Relaxed point defects in MgGa2SiN4 (I-42m)

Each is one defect in a periodic cell, named by the atoms that it adds and removes. Nearby atoms may have rearranged, and its site needn't be the most stable one. Unless it was free, the lattice is the bulk crystal's, which may come from another functional.

N in place of one Si atom (Ga20Mg10N41Si9, charge -2, atomic moments summing to 0.8 μB), loosely relaxed in r2SCAN:
80
Lattice="-4.5381 0 8.505 -9.0762 4.5381 0 -6.8072 -6.8072 -4.2525" pbc="T T T"
Mg -15.89 -2.252 -4.183
N -8.084 -5.52 -3.205
N -10.081 -3.519 -3.238
Ga -6.729 -4.552 -2.121
Ga -11.364 -4.509 -2.148
Ga -9.072 -2.26 -2.134
Ga -13.631 -2.195 -2.105
Ga -11.355 -0.013 -2.142
N -12.323 -3.243 -1.05
N -14.751 -1.127 -1.124
N -10.407 -5.796 -1.035
N -7.808 -3.262 -1.042
N -5.795 -1.269 -1.032
N -10.321 -1.243 -1.018
N -12.31 1.276 -1.011
N -7.831 1.264 -1.022
Mg -9.079 -4.566 -0.064
Mg -13.588 -4.505 -0.017
Si -11.333 -2.26 -0.007
Si -6.803 -2.277 -0.014
Mg -13.594 -0.027 -0.008
Mg -9.088 0.03 0.038
Mg -4.548 0.006 0.003
Si -11.337 2.293 0.024
Si -6.831 2.273 0.017
N -16.767 -2.793 0.399
N -17.04 -1.449 0.905
N -10.335 -3.294 1.002
N -5.799 -3.283 1.006
N -7.808 -1.261 1.009
N -3.287 -1.255 1.034
N -12.288 -1.246 1.046
N -5.821 1.261 1.025
N -10.32 1.332 1.083
N -7.814 3.274 1.051
N -14.662 -3.42 1.173
Ga -15.861 -0.157 1.971
Ga -11.358 -4.539 2.136
Ga -13.567 -2.303 2.114
Ga -9.07 -2.293 2.096
Ga -4.543 -2.277 2.127
Ga -11.322 0.028 2.144
Ga -6.825 0.007 2.125
Ga -2.309 0.06 2.127
Ga -18.24 -2.324 2.166
Ga -9.067 2.371 2.238
N -8.046 -3.612 3.105
N -17.18 -3.551 3.249
N -14.59 -1.006 3.191
N -10.047 -1.002 3.216
N -5.568 -1.012 3.216
N -12.598 1.024 3.247
N -8.069 1.017 3.24
N -10.11 -5.552 3.252
N -12.549 -3.534 3.295
N -10.188 3.634 3.273
Si -9.048 -4.545 4.21
Mg -15.866 -2.282 4.192
Mg -6.825 -2.318 4.193
Si -13.621 0.004 4.232
Si -13.603 -4.536 4.257
Mg -11.318 -2.25 4.258
Si -9.061 0.001 4.261
Si -4.578 -0.005 4.254
Mg -11.347 2.302 4.342
N -10.016 -3.481 5.203
N -17.088 -1 5.198
N -12.611 -0.991 5.265
N -8.043 -1.015 5.264
N -14.632 0.999 5.261
N -10.071 0.984 5.286
N -5.55 1.006 5.278
N -12.699 3.514 5.291
Ga -9.051 2.328 6.342
Ga -9.05 -2.283 6.376
Ga -11.345 0.005 6.382
Ga -6.813 0.024 6.393
Ga -13.665 2.26 6.39
N -5.799 -1.243 7.51
N -7.811 1.239 7.534

Mg in place of one N atom (Ga20Mg11N39Si10, charge +1), loosely relaxed in r2SCAN:
80
Lattice="-4.5381 0 8.505 -9.0762 4.5381 0 -6.8072 -6.8072 -4.2525" pbc="T T T"
N -8.061 -5.644 -3.293
N -10.051 -3.556 -3.234
Mg -15.734 -1.988 -2.21
Ga -11.284 -4.575 -2.133
Ga -9.118 -2.216 -2.147
Ga -11.365 0.029 -2.116
Ga -6.665 -4.196 -2.018
Ga -13.414 -2.379 -1.986
N -10.316 -5.817 -0.989
N -12.219 -3.384 -0.954
N -7.896 -3.112 -1.004
N -10.377 -1.24 -1.026
N -5.809 -1.241 -1.017
N -12.403 1.255 -1.031
N -7.831 1.27 -0.998
Mg -13.738 -0.056 -0.125
Mg -9 -4.534 -0.018
Si -11.302 -2.273 0.028
Si -6.829 -2.212 0.024
Mg -9.084 -0.023 0.007
Mg -4.577 -0.007 0.033
Si -11.386 2.248 -0.025
Si -6.84 2.292 0.014
Si -15.779 -2.454 0.159
N -10.285 -3.252 1.045
N -5.828 -3.278 1.001
N -16.787 -1.304 1.002
N -12.402 -1.288 0.987
N -3.31 -1.299 1.016
N -10.374 1.251 0.996
N -7.887 3.346 1.009
N -7.798 -1.223 1.077
N -5.83 1.307 1.053
N -14.852 -3.422 1.196
Ga -11.307 -4.5 2.112
Ga -18.099 -2.276 2.111
Ga -4.57 -2.296 2.118
Ga -15.854 0.001 2.137
Ga -11.396 -0.002 2.087
Ga -2.392 -0.027 2.099
Ga -9.092 2.161 2.102
Ga -13.6 -2.295 2.172
Ga -9.049 -2.253 2.168
Ga -6.796 0.018 2.162
N -10.013 -5.512 3.176
N -12.587 -3.562 3.242
N -8.023 -3.544 3.234
N -14.616 -1.021 3.241
N -10.095 -0.951 3.189
N -5.526 -0.997 3.241
N -12.628 1.005 3.216
N -8.066 1.025 3.25
N -10.042 3.548 3.203
N -17.163 -3.53 3.266
Mg -11.367 -2.205 4.195
Si -13.624 0.003 4.245
Si -9.103 0.02 4.245
Mg -11.357 2.261 4.24
Si -13.592 -4.575 4.251
Si -9.072 -4.505 4.252
Mg -15.88 -2.276 4.269
Mg -6.805 -2.253 4.261
Si -4.527 -0.012 4.281
Mg -6.783 2.243 4.3
N -10.048 -3.372 5.137
N -8.083 -0.974 5.247
N -17.187 -1.01 5.331
N -12.621 -0.982 5.267
N -14.635 0.995 5.262
N -10.107 1.013 5.283
N -5.514 0.985 5.325
N -12.591 3.523 5.3
Ga -9.072 -2.221 6.362
Ga -11.366 0.001 6.385
Ga -6.85 -0.006 6.363
Ga -13.622 2.221 6.356
Ga -9.117 2.184 6.483
N -5.866 -1.333 7.409
N -7.821 1.211 7.53
Mg -4.568 -0.009 8.1

Mg in place of one N atom (Ga20Mg11N39Si10, charge +3), loosely relaxed in r2SCAN:
80
Lattice="-4.5381 0 8.505 -9.0762 4.5381 0 -6.8072 -6.8072 -4.2525" pbc="T T T"
N -8.148 -5.595 -3.288
N -10.105 -3.549 -3.247
Ga -11.329 -4.599 -2.155
Ga -7.081 -4.505 -2.204
Ga -13.515 -2.575 -2.24
Ga -9.115 -2.262 -2.172
Ga -11.231 -0.007 -2.129
Mg -13.77 -0.192 -1.507
N -7.832 1.234 -1.061
N -10.352 -5.832 -1.03
N -12.324 -3.347 -1.005
N -7.876 -3.261 -1.024
N -10.34 -1.29 -1.025
N -5.85 -1.26 -1.039
N -12.396 1.206 -0.976
Si -6.816 2.213 -0.055
Mg -9.12 -4.553 0.002
Si -15.939 -2.309 0.015
Si -11.328 -2.303 0.002
Si -6.848 -2.256 -0.011
Mg -9.073 -0.017 -0.011
Mg -4.568 0.005 -0.033
Si -11.341 2.262 0.008
Mg -13.208 0.409 0.903
N -14.881 -3.27 0.987
N -10.34 -3.297 1.036
N -5.866 -3.236 1.042
N -16.903 -1.26 0.996
N -12.314 -1.32 1.043
N -7.841 -1.273 1.03
N -3.313 -1.287 1.006
N -10.361 1.227 1.029
N -5.823 1.247 1.008
N -7.857 3.2 0.969
Ga -11.356 -4.545 2.133
Ga -18.177 -2.301 2.107
Ga -13.619 -2.306 2.122
Ga -9.064 -2.312 2.124
Ga -15.921 -0.011 2.117
Ga -6.849 0.01 2.114
Ga -2.311 -0.026 2.112
Ga -9.092 2.232 2.126
Ga -4.625 -2.109 2.191
Ga -11.191 -0.089 2.205
N -12.655 0.965 3.089
N -10.092 -5.573 3.231
N -12.619 -3.551 3.237
N -17.166 -3.543 3.214
N -14.642 -1.019 3.186
N -8.091 0.996 3.232
N -10.076 3.543 3.181
N -8.088 -3.571 3.264
N -10.034 -1.085 3.294
N -5.613 -0.957 3.276
Si -9.099 -4.582 4.234
Si -13.671 -4.547 4.204
Mg -15.889 -2.287 4.223
Si -13.63 -0.021 4.198
Mg -11.375 2.247 4.196
Mg -11.354 -2.31 4.277
Mg -6.84 -2.274 4.264
Si -9.066 -0.007 4.271
Si -4.556 0.011 4.274
Mg -6.811 2.225 4.28
N -12.628 -1.014 5.228
N -14.615 1.001 5.233
N -10.111 0.998 5.238
N -12.619 3.51 5.247
N -8.07 -1.005 5.299
N -5.54 0.997 5.31
N -10.083 -3.62 5.38
N -17.196 -1.028 5.366
Ga -11.377 -0.005 6.334
Ga -9.115 2.257 6.346
Ga -9.09 -2.171 6.4
Ga -6.806 -0.003 6.39
Ga -13.613 2.258 6.356
N -7.853 1.26 7.438
N -5.826 -1.309 7.468
Mg -13.639 4.505 8.481

Mg in place of one N atom (Ga20Mg11N39Si10, charge +5), relaxed in r2SCAN:
80
Lattice="-4.5381 0 8.505 -9.0762 4.5381 0 -6.8072 -6.8072 -4.2525" pbc="T T T"
N -8 -5.588 -3.212
N -10.055 -3.568 -3.214
Ga -7.08 -4.036 -2.407
Ga -13.13 -2.545 -2.412
Mg -15.64 -2.027 -2.186
Ga -11.289 -4.618 -2.126
Ga -9.153 -2.191 -2.138
Ga -11.327 0.052 -2.119
N -10.323 -5.81 -0.974
N -12.295 -3.343 -0.987
N -7.887 -3.212 -0.988
N -5.818 -1.269 -1.03
N -10.383 -1.242 -1.028
N -12.354 1.282 -1.037
N -7.833 1.263 -1.019
Mg -9.089 -4.522 0.038
Si -11.323 -2.26 0.015
Si -6.813 -2.232 0.018
Mg -9.08 -0.021 0
Mg -4.581 -0.032 0.029
Si -6.826 2.233 -0.022
Si -11.343 2.274 -0.011
Mg -13.482 0.147 0.139
Si -16.126 -2.556 0.407
N -5.83 -3.285 1.009
N -10.331 -3.244 1.042
N -12.379 -1.291 1.009
N -3.276 -1.277 1.035
N -7.804 -1.248 1.041
N -10.347 1.264 1.014
N -5.831 1.292 1.048
N -7.865 3.349 1.019
N -14.85 -3.335 1.124
N -16.885 -1.245 1.08
Ga -11.335 -4.499 2.1
Ga -4.559 -2.267 2.149
Ga -9.053 -2.247 2.132
Ga -11.346 0.004 2.115
Ga -6.804 -0.013 2.15
Ga -2.402 -0.013 2.136
Ga -9.058 2.114 2.115
Ga -18.205 -2.289 2.188
Ga -13.577 -2.256 2.174
Ga -15.86 0.045 2.18
N -10.064 -5.505 3.211
N -8.066 -3.52 3.243
N -14.597 -0.994 3.208
N -10.062 -0.965 3.193
N -5.532 -0.997 3.241
N -12.618 0.992 3.199
N -9.982 3.602 3.224
N -17.148 -3.528 3.273
N -12.586 -3.547 3.268
N -8.049 1.007 3.257
Si -13.625 -4.551 4.228
Si -9.068 -4.526 4.225
Mg -15.778 -2.278 4.165
Mg -11.327 -2.166 4.157
Si -13.611 0.005 4.242
Mg -6.808 -2.252 4.266
Si -9.081 0.005 4.255
Si -4.544 -0.012 4.285
Mg -11.403 2.206 4.259
Mg -6.788 2.23 4.283
N -10.058 -3.511 5.278
N -17.128 -0.986 5.273
N -12.613 -1.008 5.269
N -8.094 -1.002 5.265
N -14.622 0.995 5.251
N -10.09 1.016 5.283
N -5.526 0.993 5.323
N -12.59 3.524 5.294
Ga -6.838 -0.03 6.343
Ga -13.627 2.22 6.348
Ga -9.061 -2.224 6.4
Ga -11.363 -0.013 6.382
Ga -9.106 2.145 6.487
N -5.846 -1.318 7.412
N -7.798 1.204 7.527
Mg -4.601 -0.001 8.118

Mg in place of one N atom (Ga20Mg11N39Si10, charge -1), loosely relaxed in r2SCAN:
80
Lattice="-4.5381 0 8.505 -9.0762 4.5381 0 -6.8072 -6.8072 -4.2525" pbc="T T T"
N -10.043 -3.568 -3.254
N -8.033 -5.642 -3.248
Ga -9.129 -2.219 -2.164
Ga -11.361 0.025 -2.156
Ga -11.278 -4.587 -2.144
Mg -15.595 -2.002 -2.056
Ga -6.689 -4.226 -2.026
Ga -13.282 -2.142 -2.035
N -10.311 -5.842 -1.003
N -12.176 -3.382 -1.009
N -7.918 -3.105 -1.008
N -10.368 -1.231 -1.041
N -5.807 -1.248 -1.021
N -12.415 1.219 -1.03
N -7.835 1.241 -1.013
Mg -13.867 -0.257 -0.188
Mg -9.007 -4.554 -0.004
Mg -13.623 -4.473 -0.008
Si -11.295 -2.285 0.004
Si -6.833 -2.221 0.015
Mg -9.094 -0.016 0.004
Mg -4.568 -0.022 0.039
Si -11.4 2.226 -0.031
Si -6.865 2.264 0.04
Si -15.786 -2.201 0.31
N -10.287 -3.261 1.041
N -5.832 -3.28 0.988
N -12.361 -1.308 0.996
N -3.299 -1.303 1.017
N -10.378 1.249 0.999
N -7.923 3.287 0.988
N -7.802 -1.212 1.059
N -5.828 1.274 1.052
N -14.903 -3.407 1.219
N -16.983 -1.293 1.197
Ga -11.316 -4.513 2.111
Ga -13.598 -2.292 2.131
Ga -4.569 -2.309 2.101
Ga -9.058 -2.239 2.142
Ga -2.331 -0.05 2.128
Ga -15.873 0.006 2.136
Ga -11.402 -0.005 2.079
Ga -9.109 2.184 2.126
Ga -18.194 -2.299 2.216
Ga -6.802 0.014 2.166
N -10.09 -5.51 3.246
N -12.591 -3.57 3.237
N -8.041 -3.487 3.201
N -14.57 -0.997 3.208
N -5.531 -1.007 3.236
N -10.094 -0.949 3.187
N -12.603 1.027 3.222
N -17.187 -3.579 3.284
N -8.071 1.019 3.255
N -10.02 3.572 3.256
Si -9.045 -4.495 4.216
Mg -15.827 -2.308 4.159
Mg -11.359 -2.223 4.183
Si -13.607 0.013 4.233
Si -9.102 0.013 4.249
Si -13.57 -4.594 4.261
Mg -6.808 -2.256 4.257
Si -4.535 -0.01 4.271
Mg -11.33 2.298 4.263
N -10.032 -3.38 5.13
N -16.997 -0.965 5.095
N -12.615 -0.992 5.251
N -8.083 -0.98 5.255
N -14.612 1.009 5.252
N -10.111 0.993 5.287
N -5.539 1.011 5.282
N -12.626 3.522 5.314
Ga -6.839 0.004 6.349
Ga -9.075 -2.251 6.369
Ga -11.369 -0.013 6.38
Ga -13.627 2.223 6.367
Ga -9.118 2.175 6.478
N -5.876 -1.332 7.412
N -7.81 1.195 7.542
Mg -4.595 -0.032 8.228

Mg in place of one N atom (Ga20Mg11N39Si10, charge +2, atomic moments summing to 0.6 μB), loosely relaxed in r2SCAN:
80
Lattice="-4.5381 0 8.505 -9.0762 4.5381 0 -6.8072 -6.8072 -4.2525" pbc="T T T"
N -8.154 -5.587 -3.3
N -10.105 -3.542 -3.263
Ga -11.312 -4.601 -2.16
Ga -9.13 -2.247 -2.181
Ga -7.108 -4.554 -2.089
Ga -13.59 -2.584 -2.095
Ga -11.257 -0.015 -2.137
Mg -13.81 -0.22 -1.523
N -7.826 1.232 -1.06
N -10.338 -5.845 -1.033
N -12.264 -3.395 -0.993
N -7.925 -3.2 -1.018
N -10.35 -1.278 -1.024
N -5.854 -1.255 -1.042
N -12.414 1.196 -0.975
Si -15.878 -2.255 -0.068
Mg -4.562 0.008 -0.05
Si -6.806 2.219 -0.051
Mg -9.112 -4.55 0.002
Si -11.318 -2.317 0.002
Si -6.868 -2.241 -0.013
Mg -9.076 -0.015 -0.015
Si -11.349 2.252 0.003
Mg -9.087 4.508 -0.007
Mg -13.229 0.389 0.892
N -14.881 -3.258 0.976
N -5.878 -3.227 1.038
N -16.888 -1.266 0.984
N -12.307 -1.328 1.046
N -7.842 -1.255 1.046
N -3.316 -1.288 0.996
N -10.367 1.222 1.028
N -5.809 1.242 1.002
N -7.841 3.189 0.968
N -10.326 -3.293 1.051
Ga -11.347 -4.547 2.136
Ga -18.154 -2.298 2.094
Ga -13.625 -2.31 2.118
Ga -9.06 -2.309 2.138
Ga -15.93 -0.015 2.113
Ga -6.839 0.021 2.117
Ga -2.3 -0.026 2.098
Ga -9.083 2.231 2.114
Ga -4.627 -2.109 2.178
Ga -11.198 -0.095 2.203
N -12.659 0.969 3.084
N -10.085 -5.579 3.223
N -12.618 -3.551 3.225
N -17.162 -3.548 3.204
N -14.646 -1.017 3.187
N -8.085 0.997 3.238
N -10.061 3.547 3.157
N -8.085 -3.57 3.27
N -10.04 -1.083 3.303
N -5.607 -0.959 3.277
Si -9.102 -4.587 4.245
Si -13.665 -4.543 4.2
Mg -15.919 -2.284 4.241
Si -13.634 -0.017 4.195
Mg -11.358 2.262 4.181
Mg -11.359 -2.33 4.292
Mg -6.839 -2.273 4.266
Si -9.065 -0.006 4.273
Si -4.545 0.007 4.272
Mg -6.8 2.23 4.288
N -12.629 -1.006 5.218
N -14.617 1.002 5.237
N -10.111 1.005 5.232
N -12.611 3.505 5.246
N -8.072 -1.006 5.304
N -5.531 0.988 5.312
N -10.095 -3.62 5.375
N -17.2 -1.034 5.364
Ga -11.377 0 6.327
Ga -9.108 2.279 6.327
Ga -9.108 -2.189 6.39
Ga -6.802 -0.004 6.393
Ga -13.607 2.256 6.36
N -7.851 1.268 7.425
N -5.825 -1.314 7.472

Mg in place of one N atom (Ga20Mg11N39Si10, charge +4, atomic moments summing to 0.5 μB), loosely relaxed in r2SCAN:
80
Lattice="-4.5381 0 8.505 -9.0762 4.5381 0 -6.8072 -6.8072 -4.2525" pbc="T T T"
N -8.144 -5.593 -3.284
N -10.105 -3.551 -3.25
Ga -7.138 -4.371 -2.311
Ga -13.408 -2.627 -2.33
Ga -11.317 -4.614 -2.155
Ga -9.133 -2.245 -2.178
Ga -11.221 0.011 -2.123
Mg -13.759 -0.184 -1.521
N -7.835 1.229 -1.064
N -10.346 -5.833 -1.024
N -12.32 -3.349 -1.005
N -7.884 -3.253 -1.022
N -10.344 -1.283 -1.026
N -5.85 -1.26 -1.04
N -12.392 1.213 -0.979
Si -6.822 2.199 -0.058
Mg -9.121 -4.551 0.003
Si -11.325 -2.3 0.001
Si -6.846 -2.251 -0.01
Mg -9.07 -0.019 -0.007
Mg -4.569 -0.006 -0.021
Mg -0.031 -0.033 -0.021
Si -11.333 2.268 0.01
Si -16.042 -2.424 0.154
Mg -13.194 0.425 0.899
N -14.877 -3.294 1.021
N -10.341 -3.293 1.037
N -5.868 -3.25 1.029
N -16.918 -1.263 1.023
N -12.325 -1.32 1.031
N -7.835 -1.273 1.032
N -3.305 -1.286 1.016
N -10.354 1.234 1.032
N -5.824 1.248 1.011
N -7.858 3.205 0.968
Ga -11.358 -4.543 2.129
Ga -18.213 -2.31 2.138
Ga -13.61 -2.297 2.131
Ga -9.061 -2.309 2.119
Ga -15.915 -0.003 2.127
Ga -6.847 0.009 2.118
Ga -2.315 -0.017 2.117
Ga -9.077 2.223 2.126
Ga -4.626 -2.11 2.191
Ga -11.188 -0.084 2.197
N -12.656 0.961 3.081
N -10.103 -5.57 3.24
N -12.617 -3.551 3.241
N -17.169 -3.546 3.222
N -14.64 -1.016 3.182
N -8.085 0.999 3.236
N -10.062 3.55 3.183
N -8.09 -3.57 3.263
N -10.027 -1.077 3.283
N -5.61 -0.958 3.276
Si -9.101 -4.58 4.225
Si -13.676 -4.548 4.197
Mg -15.869 -2.286 4.199
Mg -11.352 -2.278 4.245
Si -13.631 -0.018 4.195
Mg -11.394 2.227 4.193
Mg -6.841 -2.27 4.263
Si -9.062 -0.005 4.269
Si -4.556 0.01 4.276
Mg -6.806 2.22 4.278
N -12.632 -1.014 5.223
N -14.614 1.004 5.227
N -10.115 0.997 5.237
N -12.616 3.507 5.248
N -8.068 -1.001 5.297
N -5.538 0.997 5.311
N -10.079 -3.612 5.381
N -17.196 -1.021 5.366
Ga -11.382 -0.012 6.334
Ga -9.079 -2.157 6.408
Ga -6.799 -0.008 6.386
Ga -9.127 2.213 6.38
Ga -13.616 2.255 6.357
N -7.849 1.244 7.448
N -5.822 -1.307 7.467

Mg in place of one Ga atom (Ga19Mg11N40Si10, charge -1), relaxed in r2SCAN:
80
Lattice="-4.5381 0 8.505 -9.0762 4.5381 0 -6.8072 -6.8072 -4.2525" pbc="T T T"
Mg -6.81 -6.797 -4.247
N -8.118 -5.591 -3.272
N -10.085 -3.535 -3.237
Ga -11.334 -4.538 -2.124
Mg -6.804 -4.537 -2.128
Ga -13.614 -2.264 -2.115
Ga -9.074 -2.277 -2.115
Ga -11.351 -0.002 -2.131
N -10.337 -5.808 -1.017
N -12.335 -3.282 -1.02
N -7.857 -3.224 -0.98
N -14.83 -1.317 -0.983
N -10.351 -1.256 -1.022
N -5.803 -1.259 -1.023
N -12.349 1.266 -1.028
N -7.81 1.26 -1.024
Mg -13.608 -4.533 0.009
Mg -9.064 -4.532 -0.001
Si -15.857 -2.28 -0.007
Si -11.342 -2.269 0.002
Si -6.83 -2.26 -0.005
Mg -13.62 -0.009 -0.01
Mg -9.075 -0.004 0.003
Mg -4.538 -0.007 0.003
Si -11.349 2.266 -0.003
Si -6.807 2.268 0
N -14.884 -3.297 1.044
N -10.342 -3.27 1.033
N -5.804 -3.266 1.012
N -16.879 -1.279 1.017
N -12.347 -1.268 1.031
N -3.28 -1.279 1.025
N -7.802 -1.238 1.046
N -10.34 1.265 1.022
N -5.799 1.267 1.026
N -7.808 3.271 1.019
Ga -11.342 -4.536 2.138
Ga -18.146 -2.264 2.125
Ga -13.614 -2.281 2.127
Ga -9.066 -2.266 2.126
Ga -4.545 -2.274 2.12
Ga -15.875 -0.005 2.102
Ga -11.344 -0.001 2.124
Ga -6.802 0.01 2.138
Ga -2.261 0.002 2.113
Ga -9.074 2.276 2.124
N -10.068 -5.539 3.226
N -17.152 -3.539 3.228
N -12.618 -3.546 3.233
N -8.044 -3.539 3.201
N -14.615 -1.006 3.221
N -10.076 -0.996 3.224
N -5.536 -1.003 3.234
N -12.612 1.003 3.226
N -8.069 1.016 3.236
N -10.079 3.524 3.231
Si -9.065 -4.514 4.247
Mg -15.882 -2.272 4.247
Mg -6.808 -2.27 4.249
Si -13.615 -0.004 4.247
Mg -11.348 2.271 4.248
Si -13.622 -4.567 4.255
Mg -11.338 -2.28 4.254
Si -9.074 0.005 4.25
Si -4.533 0 4.257
N -10.029 -3.488 5.226
N -17.141 -1.006 5.265
N -12.615 -1.006 5.27
N -8.063 -0.992 5.27
N -14.617 1.002 5.272
N -10.091 1 5.268
N -5.536 1.004 5.281
N -12.608 3.531 5.28
Ga -9.083 -2.273 6.36
Ga -11.347 -0.008 6.374
Ga -6.807 0.003 6.382
Ga -13.615 2.265 6.379
Ga -9.087 2.258 6.378
N -5.802 -1.273 7.478
N -7.834 1.258 7.466

Mg in place of one Si atom (Ga20Mg11N40Si9, charge -2), relaxed in r2SCAN:
80
Lattice="-4.5381 0 8.505 -9.0762 4.5381 0 -6.8072 -6.8072 -4.2525" pbc="T T T"
Mg -15.892 -2.271 -4.189
N -8.089 -5.537 -3.208
N -10.092 -3.53 -3.243
Ga -13.604 -2.238 -2.166
Ga -11.349 -0.012 -2.153
Ga -11.349 -4.542 -2.138
Ga -6.771 -4.532 -2.149
Ga -9.083 -2.276 -2.142
N -14.74 -1.139 -1.173
N -12.343 1.262 -1.06
N -10.352 -5.812 -1.043
N -12.344 -3.273 -1.048
N -7.818 -3.268 -1.042
N -10.348 -1.277 -1.039
N -5.813 -1.273 -1.03
N -7.812 1.247 -1.028
Mg -13.609 -4.537 -0.008
Mg -9.082 -4.544 -0.003
Mg -15.884 -2.271 -0.007
Si -11.36 -2.271 -0.007
Si -6.812 -2.284 -0.007
Mg -13.615 -0.001 -0.01
Mg -9.077 -0.024 -0.026
Mg -4.552 -0.014 -0.006
Si -11.354 2.254 -0.023
Si -6.808 2.256 -0.005
N -10.356 -3.266 1.025
N -5.812 -3.273 1.029
N -12.348 -1.267 1.028
N -7.816 -1.272 1.013
N -3.316 -1.294 0.968
N -10.35 1.216 0.955
N -5.807 1.246 1.019
N -7.801 3.247 1.013
N -14.745 -3.409 1.156
N -17.025 -1.137 1.164
Ga -13.608 -2.303 2.138
Ga -9.081 -2.27 2.129
Ga -4.536 -2.277 2.116
Ga -15.92 0.003 2.144
Ga -11.347 0.008 2.109
Ga -6.81 -0.012 2.126
Ga -2.28 -0.047 2.105
Ga -9.111 2.254 2.097
Ga -11.346 -4.537 2.151
Ga -18.162 -2.234 2.158
N -10.212 3.389 3.085
N -17.159 -3.561 3.23
N -14.599 -0.99 3.228
N -10.079 -0.984 3.222
N -5.536 -1.009 3.231
N -12.607 1.004 3.228
N -8.069 0.994 3.21
N -10.121 -5.532 3.293
N -12.578 -3.537 3.284
N -8.072 -3.475 3.266
Si -9.075 -4.511 4.249
Mg -15.876 -2.276 4.186
Mg -11.339 -2.247 4.247
Si -13.611 0.004 4.245
Si -13.606 -4.547 4.267
Mg -6.797 -2.253 4.275
Si -9.071 0.013 4.25
Si -4.527 -0.001 4.256
Mg -11.34 2.272 4.262
N -10.07 -3.477 5.241
N -17.103 -0.997 5.203
N -12.611 -0.998 5.276
N -8.062 -0.981 5.284
N -14.604 1.01 5.279
N -10.074 0.995 5.289
N -5.528 1.003 5.279
N -12.614 3.535 5.292
Ga -9.074 -2.265 6.368
Ga -11.34 -0.002 6.373
Ga -6.796 0.018 6.395
Ga -13.608 2.276 6.389
Ga -9.039 2.263 6.395
N -5.796 -1.263 7.49
N -7.803 1.227 7.534

Mg in place of one Si atom (Ga20Mg11N40Si9, charge -1, atomic moments summing to 0.7 μB), loosely relaxed in r2SCAN:
80
Lattice="-4.5381 0 8.505 -9.0762 4.5381 0 -6.8072 -6.8072 -4.2525" pbc="T T T"
N -8.087 -5.539 -3.222
N -10.09 -3.532 -3.242
Ga -6.801 -4.513 -2.17
Ga -13.596 -2.271 -2.182
Ga -11.348 -4.544 -2.139
Ga -9.085 -2.274 -2.142
Ga -11.344 -0.01 -2.148
N -14.757 -1.144 -1.208
N -12.35 1.256 -1.056
N -10.346 -5.81 -1.04
N -12.351 -3.277 -1.044
N -7.818 -3.27 -1.039
N -10.351 -1.279 -1.039
N -5.81 -1.275 -1.03
N -7.81 1.246 -1.029
Mg -9.085 -4.536 -0.004
Mg -15.886 -2.268 0.011
Si -11.361 -2.272 -0.008
Si -6.811 -2.282 -0.007
Mg -13.617 0 -0.002
Mg -9.075 -0.027 -0.028
Mg -4.552 -0.019 -0.004
Si -6.806 2.247 -0.007
Si -11.353 2.25 -0.025
Mg -9.09 4.531 0.043
N -10.356 -3.266 1.025
N -5.809 -3.275 1.028
N -12.355 -1.269 1.026
N -7.814 -1.273 1.015
N -3.308 -1.295 0.975
N -10.349 1.216 0.959
N -5.805 1.245 1.021
N -7.806 3.246 1.004
N -14.755 -3.397 1.174
N -17.015 -1.129 1.19
Ga -11.35 -4.535 2.144
Ga -9.083 -2.264 2.127
Ga -4.536 -2.276 2.121
Ga -11.348 0.004 2.11
Ga -6.808 -0.013 2.126
Ga -2.292 -0.029 2.089
Ga -9.1 2.237 2.082
Ga -18.166 -2.251 2.17
Ga -13.601 -2.29 2.154
Ga -15.901 0.025 2.165
N -10.189 3.414 3.061
N -17.156 -3.559 3.236
N -14.6 -0.985 3.237
N -10.081 -0.985 3.222
N -5.534 -1.008 3.231
N -12.601 1.009 3.229
N -8.071 0.997 3.211
N -10.117 -5.532 3.281
N -12.579 -3.536 3.279
N -8.078 -3.478 3.266
Si -9.077 -4.516 4.249
Mg -15.872 -2.277 4.198
Mg -11.338 -2.244 4.249
Si -9.072 0.012 4.249
Mg -6.806 2.266 4.246
Si -13.612 -4.544 4.26
Mg -6.798 -2.249 4.277
Si -13.605 0.01 4.253
Si -4.527 0 4.254
Mg -11.333 2.275 4.261
N -10.07 -3.486 5.249
N -17.113 -0.999 5.219
N -12.61 -0.999 5.278
N -8.065 -0.982 5.283
N -14.606 1.012 5.28
N -10.074 1.001 5.286
N -5.53 1.003 5.278
N -12.605 3.538 5.289
Ga -9.072 -2.26 6.37
Ga -11.339 -0.004 6.373
Ga -6.797 0.012 6.391
Ga -9.046 2.249 6.407
Ga -13.606 2.272 6.387
N -5.799 -1.27 7.484
N -7.802 1.225 7.53
